Relaxed structures from a DFT study of gaseous Rh(O)H2; name: dihydridooxorhodium

They can include metastable forms and fragments. An ion may have rearranged or come apart. Learned potentials proposed many of the starting structures.

The neutral form of Rh(O)H2 (2 H, 1 O and 1 Rh atoms, doublet), relaxed in ωB97X-D3(BJ):
4
pbc="F F F"
Rh -0.402 -0.051 -0.307
O 0.906 -0.91 -0.93
H 0.062 1.368 0.058
H -0.567 -0.407 1.179

The cation of Rh(O)H2 (2 H, 1 O and 1 Rh atoms, charge +1, triplet), relaxed in ωB97X-D3(BJ):
4
pbc="F F F"
Rh -0.566 0.496 0.579
O -1.36 0.203 -0.832
H 1.109 -0.003 -0.027
H 0.817 -0.696 0.281

The anion of Rh(O)H2 (2 H, 1 O and 1 Rh atoms, charge -1, singlet), relaxed in ωB97X-D3(BJ):
4
pbc="F F F"
Rh -0.294 -0.077 -0.302
O 1.013 -0.976 -0.97
H -0.027 1.421 0.084
H -0.693 -0.369 1.188
